Relaxed structures from a DFT study of these cases:
- octylphosphonic acid adsorbed on amorphous Al2O3 with 7.2 OH per nm²
- the reaction OH* + OctPO3H2 → C8H18O3P* + H2O (OctPO3H2 = octylphosphonic acid) on amorphous Al2O3 with 7.2 OH per nm²
- the reaction OctPO3H2 → C8H18O3P* + H* (by O-H scission; OctPO3H2 = octylphosphonic acid) on amorphous Al2O3 with 7.2 OH per nm²

They can include metastable forms and reference structures, such as a clean host or a free molecule. Learned potentials proposed many of the starting structures, and made any amorphous part.

A slab (Al72C8H45O124P), relaxed in r2SCAN+rVV10 with the first 104 atoms held:
250
Lattice="14.9465 0 0 -0.4733 14.8365 0 0 0 35" pbc="T T F"
H 10.179 3.767 6
H 2.469 11.185 6
H 1.038 0.044 6.199
H 8.275 7.462 6.199
H 3.041 3.541 6.731
H 10.277 10.959 6.731
O 0.355 0.411 6.761
O 10.582 3.503 6.829
O 7.592 7.829 6.761
O 2.872 10.921 6.829
H 12.92 3.476 7.071
H 5.21 10.895 7.071
O 3.419 3.941 7.52
O 10.655 11.36 7.52
H 5.532 0.909 7.611
H 12.769 8.327 7.611
O 12.959 4.206 7.703
H 6.51 6.627 7.696
O 5.249 11.624 7.703
H 13.746 14.045 7.696
O 0.907 3.279 7.923
O 9.609 5.759 7.856
O 8.144 10.697 7.923
O 1.899 13.177 7.856
O 2.869 1.349 8.008
O 5.553 1.782 8.013
O 10.105 8.767 8.008
O 12.79 9.2 8.013
O 9.796 0.95 8.106
Al 0.861 1.464 8.097
Al 9.611 2.621 8.104
O 7.967 3.343 8.13
Al 11.228 4.802 8.081
O 2.086 8.368 8.106
Al 8.097 8.883 8.097
Al 1.901 10.039 8.104
O 0.257 10.761 8.13
Al 3.518 12.22 8.081
O 6.423 5.827 8.281
O 13.659 13.245 8.281
Al 8.091 5.105 8.485
Al 0.382 12.523 8.485
Al 4.02 2.601 8.626
O 11.853 6.381 8.639
Al 11.257 10.019 8.626
O 4.143 13.8 8.639
O 14.057 1.818 8.656
O 6.348 9.236 8.656
Al 2.06 4.405 8.78
Al 10.14 7.227 8.85
Al 9.296 11.824 8.78
Al 2.43 14.646 8.85
Al 14.329 3.701 8.858
Al 6.619 11.12 8.858
O 3.364 5.818 9.201
O 10.6 13.236 9.201
Al 6.812 2.434 9.336
O 10.482 3.667 9.326
Al 14.049 9.853 9.336
O 2.772 11.086 9.326
Al 10.332 0.011 9.432
O 1.192 0.202 9.424
Al 2.622 7.429 9.432
O 8.428 7.62 9.424
O 5.396 3.583 9.509
O 0.506 5.039 9.528
Al 5.085 5.312 9.5
O 12.633 11.001 9.509
O 7.743 12.458 9.528
Al 12.322 12.73 9.5
O 2.82 3.28 9.972
O 10.057 10.698 9.972
Al 12.64 7.015 10.114
Al 4.93 14.433 10.114
O 6.635 0.832 10.174
Al 13.199 1.684 10.16
O 8.344 5.219 10.245
O 13.872 8.251 10.174
Al 5.489 9.102 10.16
O 0.634 12.638 10.245
O 11.574 0.961 10.329
O 3.864 8.38 10.329
O 13.266 3.426 10.36
O 5.556 10.844 10.36
O 3.74 0.205 10.503
O 10.977 7.623 10.503
O 8.234 2.634 10.619
O 0.524 10.053 10.619
Al 7.493 6.852 10.739
O 1.411 7.275 10.674
Al -0.217 14.27 10.739
O 8.648 14.694 10.674
Al 9.451 3.925 10.781
Al 1.741 11.344 10.781
O 5.783 6.028 10.955
O 13.02 13.446 10.955
O 13.334 5.786 11.122
O 5.624 13.205 11.122
Al 0.323 5.853 11.183
Al 7.559 13.271 11.183
O 14.385 0.993 11.252
O 6.675 8.411 11.252
Al 7.978 1.094 11.604
Al 0.268 8.512 11.604
Al 2.661 3.548 11.643
Al 9.912 10.993 11.642
Al 12.507 4.334 11.698
Al 4.799 11.751 11.698
O 10.709 4.465 11.939
O 2.992 11.879 11.954
Al 2.942 0.406 12.089
Al 11.007 0.948 12.104
Al 10.183 7.844 12.092
Al 3.335 8.326 12.083
O 1.126 4.369 12.193
O 8.62 6.964 12.197
O 8.374 11.798 12.2
O 0.913 14.345 12.209
O 4.008 4.324 12.504
O 11.247 11.766 12.54
O 2.821 2.094 12.579
O 0.148 6.918 12.622
O 1.838 9.114 12.572
O 10.072 9.546 12.591
O 7.314 14.327 12.581
O 9.516 1.691 12.679
O 12.365 2.034 12.66
Al 5.188 5.744 12.681
O 4.647 9.44 12.67
Al 12.444 13.172 12.666
O 6.626 1.675 12.772
O 13.886 9.121 12.782
Al 13.951 1.232 12.893
Al 6.243 8.631 12.9
O 10.993 14.325 13.024
O 3.716 6.904 13.062
O 11.398 7.238 13.173
O 3.664 14.598 13.187
O 6.651 4.755 13.28
O 13.886 12.188 13.327
O 12.714 4.522 13.497
O 6.23 7.039 13.524
O 4.978 11.941 13.512
O 13.479 14.48 13.532
Al 7.849 6.289 13.704
Al 0.121 13.706 13.71
Al 5.421 0.766 13.792
Al 6.607 3.112 13.764
Al 10.796 4.837 13.81
Al 12.677 8.21 13.801
Al 13.893 10.533 13.84
Al 3.127 12.272 13.812
Al 0.675 3.832 13.869
Al 7.922 11.213 13.867
O 14.492 2.488 13.967
Al 3.662 3.419 14.047
O 6.761 9.911 13.954
Al 10.89 10.8 14.034
O 9.141 5.237 14.341
Al 0.342 6.864 14.327
Al 1.775 9.464 14.315
Al 7.544 14.21 14.257
Al 12.556 2.796 14.429
O 1.404 12.58 14.352
O 5.062 2.442 14.497
O 10.816 3.176 14.506
O 12.31 9.888 14.519
Al 4.845 10.191 14.454
O 3.087 10.585 14.538
Al 9.547 1.989 14.598
O 9.493 0.156 14.719
H 0.98 11.66 14.668
O 8.047 2.973 14.797
O 2.049 3.112 14.789
H 8.457 3.913 14.798
O 0.108 5.191 14.806
O 0.379 10.358 14.807
O 9.293 10.527 14.813
O 7.307 12.565 14.778
O 1.334 0.041 14.922
O 3.959 5.066 14.912
Al 3.504 6.965 14.932
O 13.638 7.214 14.926
O 8.5 7.511 14.917
O 1.789 7.742 14.884
Al 10.723 14.359 14.852
O 5.926 14.619 14.935
O 11.123 12.538 15.007
O 12.286 1.047 15.144
Al 13.149 5.427 15.083
Al 5.445 12.819 15.106
O 4.595 8.498 15.175
O 11.402 5.746 15.325
O 3.679 13.163 15.352
Al 1.524 1.632 15.653
Al 8.769 9.045 15.704
Al 9.8 6.442 15.754
O 13.114 3.764 15.928
H 3.996 5.016 15.884
O 5.391 11.18 15.95
Al 2.15 13.925 15.862
H 11.133 12.378 15.959
H 12.527 1.05 16.077
H 4.899 8.394 16.085
H 13.921 3.387 16.332
H 6.208 10.803 16.344
O 3.03 0.874 16.372
O 10.25 8.228 16.366
O 9.746 1.828 16.589
O 3.596 6.658 16.695
O 0.338 2.167 16.803
O 7.597 9.667 16.825
O 10.485 14.386 16.75
H 7.787 0.298 17.127
H 3.553 1.145 17.126
H 10.838 8.444 17.088
O 9.119 5.776 17.199
P 9.925 0.523 17.337
H 9.196 4.828 17.311
H 3.016 7.133 17.289
O 1.452 13.282 17.294
O 8.049 14.574 17.401
H 1.608 12.373 17.545
H 0.206 1.654 17.601
H 7.332 9.134 17.577
H 5.533 7.875 18.417
H 9.782 3.351 18.783
H 6.646 5.697 18.892
C 10.356 0.772 19.058
H 11.33 1.271 19.097
H 7.97 7.771 19.125
H 7.431 3.554 19.288
H 5.99 9.338 19.323
C 5.871 8.253 19.388
H 8.303 1.258 19.511
H 9.045 5.642 19.507
H 10.025 14.6 19.456
C 9.446 3.065 19.784
C 7.152 7.55 19.822
C 9.3 1.546 19.859
C 6.989 6.037 19.876
C 8.139 3.785 20.095
H 5.062 8.059 20.096
C 8.281 5.302 20.21
H 10.234 3.392 20.473
H 6.199 5.774 20.592
H 7.472 7.929 20.799
H 9.345 1.229 20.904
H 7.695 3.373 21.01
H 8.623 5.57 21.216

A slab (Al72C8H45O124P), relaxed in r2SCAN+rVV10 with the first 104 atoms held:
250
Lattice="14.9465 0 0 -0.4733 14.8365 0 0 0 35" pbc="T T F"
H 10.179 3.767 6
H 2.469 11.185 6
H 1.038 0.044 6.198
H 8.275 7.462 6.198
H 3.041 3.541 6.731
H 10.277 10.959 6.731
O 0.355 0.411 6.761
O 10.582 3.503 6.828
O 7.592 7.829 6.761
O 2.872 10.921 6.828
H 12.92 3.476 7.071
H 5.21 10.894 7.071
O 3.419 3.941 7.52
O 10.655 11.36 7.52
H 5.532 0.909 7.611
H 12.769 8.327 7.611
O 12.959 4.206 7.703
H 6.51 6.627 7.696
O 5.249 11.624 7.703
H 13.746 14.045 7.696
O 0.908 3.279 7.923
O 9.609 5.759 7.856
O 8.144 10.697 7.923
O 1.899 13.177 7.856
O 2.869 1.349 8.008
O 5.553 1.782 8.013
O 10.106 8.767 8.008
O 12.79 9.2 8.013
O 9.796 0.95 8.106
Al 0.861 1.464 8.097
Al 9.611 2.621 8.104
O 7.967 3.343 8.13
Al 11.228 4.802 8.081
O 2.086 8.368 8.106
Al 8.097 8.882 8.097
Al 1.901 10.039 8.104
O 0.257 10.761 8.13
Al 3.518 12.22 8.081
O 6.422 5.827 8.281
O 13.659 13.245 8.281
Al 8.092 5.105 8.485
Al 0.382 12.523 8.485
Al 4.02 2.601 8.626
O 11.853 6.381 8.639
Al 11.257 10.019 8.626
O 4.143 13.8 8.639
O 14.058 1.818 8.656
O 6.348 9.236 8.656
Al 2.06 4.405 8.78
Al 10.14 7.227 8.85
Al 9.296 11.824 8.78
Al 2.43 14.646 8.85
Al 14.329 3.702 8.858
Al 6.62 11.12 8.858
O 3.364 5.818 9.201
O 10.6 13.236 9.201
Al 6.812 2.434 9.336
O 10.482 3.667 9.326
Al 14.048 9.853 9.336
O 2.772 11.086 9.326
Al 10.332 0.011 9.432
O 1.192 0.202 9.424
Al 2.622 7.429 9.432
O 8.428 7.62 9.424
O 5.396 3.583 9.509
O 0.506 5.039 9.528
Al 5.085 5.312 9.5
O 12.633 11.001 9.509
O 7.743 12.458 9.528
Al 12.322 12.73 9.5
O 2.82 3.28 9.972
O 10.057 10.698 9.972
Al 12.64 7.015 10.114
Al 4.93 14.433 10.114
O 6.635 0.832 10.174
Al 13.199 1.684 10.16
O 8.344 5.219 10.245
O 13.872 8.251 10.174
Al 5.489 9.102 10.16
O 0.634 12.638 10.245
O 11.574 0.961 10.329
O 3.864 8.38 10.329
O 13.266 3.426 10.36
O 5.556 10.844 10.36
O 3.74 0.205 10.503
O 10.977 7.623 10.503
O 8.234 2.634 10.619
O 0.524 10.052 10.619
Al 7.493 6.852 10.739
O 1.411 7.275 10.674
Al -0.216 14.27 10.739
O 8.648 14.694 10.674
Al 9.451 3.925 10.781
Al 1.741 11.344 10.781
O 5.783 6.028 10.955
O 13.02 13.446 10.955
O 13.334 5.786 11.122
O 5.624 13.205 11.122
Al 0.322 5.853 11.183
Al 7.559 13.271 11.183
O 14.385 0.993 11.252
O 6.675 8.411 11.252
Al 7.978 1.094 11.604
Al 0.268 8.512 11.604
Al 2.662 3.549 11.643
Al 9.908 10.99 11.643
Al 12.507 4.332 11.696
Al 4.799 11.751 11.698
O 10.709 4.472 11.935
O 2.993 11.879 11.953
Al 2.941 0.406 12.088
Al 11.008 0.951 12.104
Al 10.181 7.842 12.09
Al 3.334 8.326 12.083
O 1.129 4.372 12.192
O 8.619 6.961 12.2
O 8.37 11.797 12.201
O 0.914 14.343 12.207
O 4.01 4.323 12.504
O 11.24 11.77 12.543
O 12.367 2.045 12.643
O 2.821 2.094 12.58
O 0.147 6.92 12.62
O 1.838 9.115 12.571
O 10.071 9.543 12.591
O 7.317 14.327 12.582
O 9.515 1.682 12.689
Al 5.188 5.742 12.681
O 4.647 9.44 12.67
Al 12.439 13.173 12.666
O 6.63 1.676 12.777
O 13.881 9.121 12.779
Al 13.946 1.231 12.893
Al 6.243 8.631 12.901
O 10.984 14.33 13.032
O 3.714 6.903 13.06
O 11.394 7.231 13.171
O 3.665 14.599 13.185
O 6.652 4.752 13.287
O 13.882 12.185 13.327
O 12.722 4.531 13.491
O 6.228 7.038 13.522
O 4.977 11.941 13.512
O 13.479 14.476 13.525
Al 7.846 6.287 13.709
Al 0.118 13.7 13.704
Al 5.42 0.767 13.791
Al 6.613 3.109 13.774
Al 10.796 4.852 13.802
Al 12.671 8.21 13.795
Al 13.89 10.53 13.842
Al 3.125 12.271 13.811
Al 0.677 3.837 13.868
Al 7.917 11.218 13.869
O 14.499 2.487 13.963
Al 3.662 3.417 14.047
O 6.76 9.912 13.958
Al 10.889 10.807 14.041
Al 0.342 6.868 14.325
Al 1.772 9.465 14.315
O 1.401 12.575 14.346
Al 7.542 14.218 14.259
Al 12.56 2.808 14.415
O 9.14 5.238 14.351
O 5.062 2.441 14.5
O 10.823 3.185 14.479
O 12.307 9.887 14.52
Al 4.843 10.189 14.455
O 3.086 10.584 14.539
Al 9.559 1.995 14.609
H 0.979 11.66 14.666
O 9.479 0.16 14.763
O 8.053 2.97 14.812
O 2.047 3.111 14.79
H 8.462 3.912 14.809
O 0.112 5.196 14.806
O 0.374 10.352 14.811
O 9.289 10.53 14.81
O 7.307 12.571 14.786
O 1.328 0.035 14.918
O 3.96 5.064 14.91
Al 3.501 6.964 14.929
O 13.636 7.218 14.92
O 8.486 7.505 14.928
O 1.788 7.745 14.882
Al 10.722 14.368 14.865
O 5.922 14.617 14.932
O 11.126 12.542 15.012
O 12.318 1.058 15.113
Al 13.153 5.433 15.079
Al 5.44 12.822 15.104
O 4.595 8.496 15.174
O 11.403 5.748 15.32
O 3.673 13.164 15.351
Al 1.508 1.63 15.642
Al 8.772 9.044 15.699
Al 9.8 6.443 15.765
O 13.117 3.771 15.912
H 3.991 5.017 15.883
Al 2.143 13.925 15.862
H 12.712 0.999 15.991
O 5.387 11.183 15.95
H 11.155 12.382 15.965
H 4.911 8.381 16.079
H 13.911 3.39 16.337
O 10.26 8.232 16.338
H 6.201 10.806 16.35
O 3.009 0.874 16.376
O 9.864 1.884 16.565
O 3.579 6.655 16.691
O 10.546 14.412 16.749
O 0.297 2.138 16.783
O 7.605 9.655 16.834
H 10.893 8.466 17.018
H 3.564 1.16 17.101
O 9.161 5.797 17.239
H 2.991 7.131 17.275
H 12.876 8.124 17.29
O 1.442 13.269 17.287
H 8.021 0.405 17.361
P 10.152 0.662 17.41
H 9.192 4.846 17.354
H 1.604 12.359 17.53
H 0.254 1.7 17.635
H 7.397 9.12 17.602
H 12.122 5.82 17.681
O 8.755 0.003 17.841
H 11.379 3.563 17.809
H 13.24 10.475 18.019
C 12.952 8.346 18.362
H 11.564 10.031 18.363
H 14.006 8.175 18.608
C 12.609 9.811 18.613
H 12.018 0.91 18.83
C 12.328 5.918 18.753
C 11.582 3.514 18.883
H 13.387 5.662 18.897
C 10.943 1.06 18.972
H 12.627 3.184 18.975
H 11.023 7.592 19.001
C 12.087 7.367 19.154
H 9.63 2.741 19.391
H 10.406 5.24 19.4
C 10.681 2.467 19.527
C 11.446 4.909 19.481
H 10.613 0.281 19.665
H 12.739 10.072 19.665
H 12.269 7.503 20.227
H 11.697 4.889 20.549
H 10.855 2.447 20.608

A slab (Al72C8H47O125P), relaxed in r2SCAN+rVV10 with the first 104 atoms held:
253
Lattice="14.9465 0 0 -0.4733 14.8365 0 0 0 35" pbc="T T F"
H 10.179 3.767 6
H 2.469 11.185 6
H 1.038 0.044 6.198
H 8.275 7.462 6.198
H 3.041 3.541 6.731
H 10.277 10.959 6.731
O 0.355 0.411 6.761
O 10.582 3.503 6.828
O 7.592 7.829 6.761
O 2.872 10.921 6.828
H 12.92 3.476 7.071
H 5.21 10.894 7.071
O 3.419 3.941 7.52
O 10.655 11.36 7.52
H 5.532 0.909 7.611
H 12.769 8.327 7.611
O 12.959 4.206 7.703
H 6.51 6.627 7.696
O 5.249 11.624 7.703
H 13.746 14.045 7.696
O 0.908 3.279 7.923
O 9.609 5.759 7.856
O 8.144 10.697 7.923
O 1.899 13.177 7.856
O 2.869 1.349 8.008
O 5.553 1.782 8.013
O 10.106 8.767 8.008
O 12.79 9.2 8.013
O 9.796 0.95 8.106
Al 0.861 1.464 8.097
Al 9.611 2.621 8.104
O 7.967 3.343 8.13
Al 11.228 4.802 8.081
O 2.086 8.368 8.106
Al 8.097 8.882 8.097
Al 1.901 10.039 8.104
O 0.257 10.761 8.13
Al 3.518 12.22 8.081
O 6.422 5.827 8.281
O 13.659 13.245 8.281
Al 8.092 5.105 8.485
Al 0.382 12.523 8.485
Al 4.02 2.601 8.626
O 11.853 6.381 8.639
Al 11.257 10.019 8.626
O 4.143 13.8 8.639
O 14.058 1.818 8.656
O 6.348 9.236 8.656
Al 2.06 4.405 8.78
Al 10.14 7.227 8.85
Al 9.296 11.824 8.78
Al 2.43 14.646 8.85
Al 14.329 3.702 8.858
Al 6.62 11.12 8.858
O 3.364 5.818 9.201
O 10.6 13.236 9.201
Al 6.812 2.434 9.336
O 10.482 3.667 9.326
Al 14.048 9.853 9.336
O 2.772 11.086 9.326
Al 10.332 0.011 9.432
O 1.192 0.202 9.424
Al 2.622 7.429 9.432
O 8.428 7.62 9.424
O 5.396 3.583 9.509
O 0.506 5.039 9.528
Al 5.085 5.312 9.5
O 12.633 11.001 9.509
O 7.743 12.458 9.528
Al 12.322 12.73 9.5
O 2.82 3.28 9.972
O 10.057 10.698 9.972
Al 12.64 7.015 10.114
Al 4.93 14.433 10.114
O 6.635 0.832 10.174
Al 13.199 1.684 10.16
O 8.344 5.219 10.245
O 13.872 8.251 10.174
Al 5.489 9.102 10.16
O 0.634 12.638 10.245
O 11.574 0.961 10.329
O 3.864 8.38 10.329
O 13.266 3.426 10.36
O 5.556 10.844 10.36
O 3.74 0.205 10.503
O 10.977 7.623 10.503
O 8.234 2.634 10.619
O 0.524 10.052 10.619
Al 7.493 6.852 10.739
O 1.411 7.275 10.674
Al -0.216 14.27 10.739
O 8.648 14.694 10.674
Al 9.451 3.925 10.782
Al 1.741 11.344 10.782
O 5.783 6.028 10.955
O 13.02 13.446 10.955
O 13.334 5.786 11.122
O 5.624 13.205 11.122
Al 0.322 5.853 11.183
Al 7.559 13.271 11.183
O 14.385 0.993 11.252
O 6.675 8.411 11.252
Al 7.978 1.094 11.604
Al 0.268 8.512 11.604
Al 2.659 3.548 11.642
Al 9.891 10.98 11.644
Al 12.511 4.328 11.702
Al 4.802 11.75 11.714
O 10.705 4.459 11.957
O 2.991 11.886 11.95
Al 2.938 0.406 12.088
Al 11.05 0.917 12.083
Al 10.178 7.836 12.089
Al 3.344 8.323 12.073
O 1.123 4.375 12.193
O 8.625 6.932 12.208
O 8.359 11.802 12.21
O 0.903 14.369 12.205
O 3.999 4.335 12.497
O 11.25 11.757 12.503
O 9.553 1.702 12.566
O 2.821 2.095 12.577
O 0.143 6.921 12.621
O 1.844 9.116 12.56
O 10.069 9.528 12.583
O 7.393 14.333 12.623
O 12.365 2.032 12.672
Al 5.184 5.74 12.686
O 4.649 9.435 12.655
Al 12.427 13.18 12.682
O 6.623 1.688 12.752
O 13.914 9.11 12.806
Al 13.965 1.233 12.902
Al 6.244 8.648 12.901
O 3.707 6.906 13.061
O 10.961 14.332 13.062
O 11.394 7.212 13.171
O 3.632 14.59 13.217
O 6.646 4.757 13.31
O 13.904 12.195 13.308
O 12.695 4.528 13.513
O 6.229 7.053 13.527
O 5.005 11.912 13.505
O 13.474 14.475 13.526
Al 7.819 6.274 13.7
Al 0.143 13.72 13.718
Al 5.419 0.768 13.779
Al 6.641 3.096 13.82
Al 10.829 4.839 13.817
Al 12.665 8.203 13.795
Al 13.847 10.554 13.787
Al 3.189 12.341 13.831
Al 0.683 3.836 13.872
Al 7.875 11.296 13.895
O 14.479 2.513 13.966
Al 3.673 3.429 14.042
O 6.79 9.912 13.967
Al 10.882 10.845 14.038
Al 9.48 2.042 14.311
O 9.106 5.151 14.343
Al 0.342 6.871 14.324
Al 1.828 9.473 14.284
Al 7.551 14.286 14.331
Al 4.849 10.25 14.406
O 1.475 12.7 14.389
O 5.057 2.447 14.49
Al 12.561 2.78 14.463
O 10.799 3.16 14.545
O 12.303 9.885 14.487
O 3.086 10.614 14.554
H 8.674 4.229 14.65
O 8.079 2.933 14.785
O 2.059 3.132 14.789
O 0.104 5.201 14.802
O 0.397 10.427 14.775
O 9.27 10.552 14.784
H 0.814 11.374 14.779
O 9.492 0.323 14.874
O 3.977 5.084 14.905
Al 3.513 6.981 14.93
O 13.632 7.223 14.932
O 8.562 7.454 14.903
O 1.771 7.778 14.883
O 11.187 12.491 14.92
O 7.34 12.63 14.895
Al 10.727 14.392 14.926
O 5.93 14.692 14.917
O 1.239 0.103 14.961
Al 13.158 5.433 15.091
O 4.591 8.522 15.136
O 12.307 1.083 15.181
O 11.384 5.758 15.329
O 3.721 13.157 15.409
Al 5.515 12.974 15.528
Al 8.742 9.054 15.617
Al 1.544 1.669 15.692
Al 2.134 13.927 15.719
O 13.112 3.791 15.945
H 4.038 5.02 15.874
Al 9.859 6.523 15.854
H 11.188 12.436 15.892
H 4.985 8.41 16.01
O 5.406 11.085 15.972
H 12.561 0.989 16.108
O 3.043 0.842 16.323
H 13.925 3.42 16.349
O 10.251 8.311 16.339
H 6.238 10.665 16.305
O 3.575 6.671 16.682
O 10.794 14.107 16.701
O 0.392 2.277 16.84
O 7.528 9.563 16.758
H 12.261 10.188 16.934
H 3.727 1.071 16.955
H 10.825 8.628 17.039
H 10.129 14.551 17.227
O 9.183 5.885 17.296
H 3.097 7.233 17.291
O 1.619 13.309 17.32
O 5.734 13.404 17.309
H 4.655 11.186 17.402
H 1.429 12.371 17.399
H 9.282 4.961 17.519
H -0.293 9.785 17.458
H 14.277 11.512 17.518
H 0.195 1.766 17.626
H 7.449 9.1 17.594
H 9.951 11.126 17.566
C 12.59 10.25 17.978
C 14.085 10.546 17.995
H 2.703 13.58 18.12
H 7.681 11.903 18.25
O 4.408 11.504 18.323
H 12.008 12.294 18.31
H 12.411 9.264 18.43
P 4.857 13.005 18.485
C 10.265 11.092 18.619
C 11.771 11.303 18.713
O 3.592 13.869 18.672
H 9.999 10.092 18.991
H 14.463 10.602 19.019
H 9.79 13.133 18.998
C 7.974 12.026 19.297
H 7.548 14.125 19.275
C 9.49 12.153 19.386
H 7.643 11.123 19.826
H 12.071 11.32 19.768
C 7.292 13.255 19.887
C 5.77 13.175 20.02
H 9.796 12.136 20.439
H 5.386 14.078 20.498
H 5.472 12.333 20.652
H 7.701 13.446 20.884

A slab (Al72H28O122), relaxed in r2SCAN+rVV10 with the first 104 atoms held:
222
Lattice="14.9465 0 0 -0.4733 14.8365 0 0 0 35" pbc="T T F"
H 10.179 3.767 6
H 2.469 11.185 6
H 1.038 0.044 6.198
H 8.275 7.462 6.198
H 3.041 3.541 6.731
H 10.277 10.959 6.731
O 0.355 0.411 6.761
O 10.582 3.503 6.828
O 7.592 7.829 6.761
O 2.872 10.921 6.828
H 12.92 3.476 7.071
H 5.21 10.894 7.071
O 3.419 3.941 7.52
O 10.655 11.36 7.52
H 5.532 0.909 7.611
H 12.769 8.327 7.611
O 12.959 4.206 7.703
H 6.51 6.627 7.696
O 5.249 11.624 7.703
H 13.746 14.045 7.696
O 0.908 3.279 7.923
O 9.609 5.759 7.856
O 8.144 10.697 7.923
O 1.899 13.177 7.856
O 2.869 1.349 8.008
O 5.553 1.782 8.013
O 10.106 8.767 8.008
O 12.79 9.2 8.013
O 9.796 0.95 8.106
Al 0.861 1.464 8.097
Al 9.611 2.621 8.104
O 7.967 3.343 8.13
Al 11.228 4.802 8.081
O 2.086 8.368 8.106
Al 8.097 8.882 8.097
Al 1.901 10.039 8.104
O 0.257 10.761 8.13
Al 3.518 12.22 8.081
O 6.422 5.827 8.281
O 13.659 13.245 8.281
Al 8.092 5.105 8.485
Al 0.382 12.523 8.485
Al 4.02 2.601 8.626
O 11.853 6.381 8.639
Al 11.257 10.019 8.626
O 4.143 13.8 8.639
O 14.058 1.818 8.656
O 6.348 9.236 8.656
Al 2.06 4.405 8.78
Al 10.14 7.227 8.85
Al 9.296 11.824 8.78
Al 2.43 14.646 8.85
Al 14.329 3.702 8.858
Al 6.62 11.12 8.858
O 3.364 5.818 9.201
O 10.6 13.236 9.201
Al 6.812 2.434 9.336
O 10.482 3.667 9.326
Al 14.048 9.853 9.336
O 2.772 11.086 9.326
Al 10.332 0.011 9.432
O 1.192 0.202 9.424
Al 2.622 7.429 9.432
O 8.428 7.62 9.424
O 5.396 3.583 9.509
O 0.506 5.039 9.528
Al 5.085 5.312 9.5
O 12.633 11.001 9.509
O 7.743 12.458 9.528
Al 12.322 12.73 9.5
O 2.82 3.28 9.972
O 10.057 10.698 9.972
Al 12.64 7.015 10.114
Al 4.93 14.433 10.114
O 6.635 0.832 10.174
Al 13.199 1.684 10.16
O 8.344 5.219 10.245
O 13.872 8.251 10.174
Al 5.489 9.102 10.16
O 0.634 12.638 10.245
O 11.574 0.961 10.329
O 3.864 8.38 10.329
O 13.266 3.426 10.36
O 5.556 10.844 10.36
O 3.74 0.205 10.503
O 10.977 7.623 10.503
O 8.234 2.634 10.619
O 0.524 10.052 10.619
Al 7.493 6.852 10.739
O 1.411 7.275 10.674
Al -0.216 14.27 10.739
O 8.648 14.694 10.674
Al 9.451 3.925 10.782
Al 1.741 11.344 10.782
O 5.783 6.028 10.955
O 13.02 13.446 10.955
O 13.334 5.786 11.122
O 5.624 13.205 11.122
Al 0.322 5.853 11.183
Al 7.559 13.271 11.183
O 14.385 0.993 11.252
O 6.675 8.411 11.252
Al 7.978 1.094 11.604
Al 0.268 8.512 11.604
Al 2.664 3.558 11.642
Al 9.902 10.976 11.642
Al 12.512 4.326 11.703
Al 4.795 11.752 11.705
O 10.706 4.461 11.956
O 2.992 11.869 11.957
Al 2.947 0.417 12.092
Al 11.053 0.919 12.084
Al 10.179 7.833 12.089
Al 3.344 8.332 12.079
O 1.127 4.38 12.192
O 8.623 6.935 12.209
O 8.366 11.793 12.193
O 0.912 14.37 12.201
O 4.007 4.343 12.498
O 11.251 11.753 12.503
O 9.554 1.7 12.569
O 2.829 2.11 12.581
O 0.144 6.92 12.62
O 1.841 9.117 12.566
O 10.062 9.523 12.58
O 7.386 14.335 12.621
O 12.366 2.038 12.665
Al 5.188 5.747 12.69
O 4.65 9.451 12.67
Al 12.429 13.175 12.685
O 6.649 1.694 12.777
O 13.91 9.107 12.807
Al 13.965 1.231 12.902
Al 6.246 8.655 12.898
O 3.715 6.918 13.069
O 10.962 14.335 13.064
O 11.389 7.205 13.176
O 3.682 14.624 13.178
O 6.656 4.77 13.315
O 13.893 12.186 13.301
O 12.699 4.533 13.512
O 6.231 7.064 13.532
O 4.986 11.939 13.514
O 13.477 14.473 13.525
Al 7.824 6.288 13.708
Al 0.146 13.72 13.719
Al 5.429 0.79 13.796
Al 6.656 3.114 13.83
Al 10.838 4.851 13.814
Al 12.663 8.199 13.8
Al 13.846 10.549 13.797
Al 3.099 12.288 13.831
Al 0.688 3.834 13.872
Al 7.917 11.258 13.871
O 14.479 2.517 13.956
Al 3.674 3.424 14.039
O 6.78 9.921 13.962
Al 10.898 10.849 14.047
Al 9.488 2.052 14.312
Al 0.338 6.864 14.322
Al 1.809 9.459 14.296
Al 7.578 14.292 14.325
O 9.114 5.165 14.351
O 1.435 12.658 14.369
O 5.074 2.463 14.499
Al 12.567 2.786 14.459
O 10.805 3.168 14.539
O 12.303 9.876 14.497
Al 4.851 10.214 14.46
O 3.087 10.586 14.55
H 8.687 4.243 14.662
O 8.09 2.944 14.798
O 2.062 3.134 14.789
O 0.107 5.196 14.803
O 0.383 10.405 14.795
O 9.288 10.537 14.791
H 0.79 11.364 14.812
O 7.346 12.617 14.805
O 1.274 0.099 14.932
O 9.5 0.332 14.88
O 3.98 5.085 14.905
Al 3.506 6.972 14.936
O 13.632 7.215 14.93
O 8.57 7.466 14.915
O 1.769 7.764 14.884
O 11.198 12.493 14.91
Al 10.743 14.396 14.933
O 5.925 14.636 14.924
Al 13.164 5.428 15.098
Al 5.449 12.854 15.098
O 12.316 1.091 15.175
O 4.593 8.511 15.177
O 11.39 5.754 15.337
O 3.697 13.164 15.357
Al 1.557 1.654 15.682
Al 8.766 9.054 15.655
Al 2.108 13.893 15.788
O 13.118 3.788 15.945
H 4.029 5.017 15.875
Al 9.862 6.512 15.856
O 5.411 11.2 15.943
H 11.226 12.447 15.884
H 12.648 0.969 16.073
H 4.899 8.409 16.087
O 3.066 0.861 16.306
H 13.929 3.409 16.349
H 6.215 10.813 16.348
O 10.277 8.297 16.358
O 3.558 6.67 16.692
O 10.825 14.082 16.69
O 0.385 2.249 16.821
O 7.58 9.596 16.799
H 3.653 1.095 17.025
H 10.805 8.561 17.111
O 9.175 5.883 17.295
H 2.992 7.163 17.284
O 1.434 13.312 17.266
H 10.254 14.564 17.286
H 9.276 4.965 17.539
H 0.191 1.713 17.592
H 7.41 9.063 17.576
H 1.687 12.457 17.609
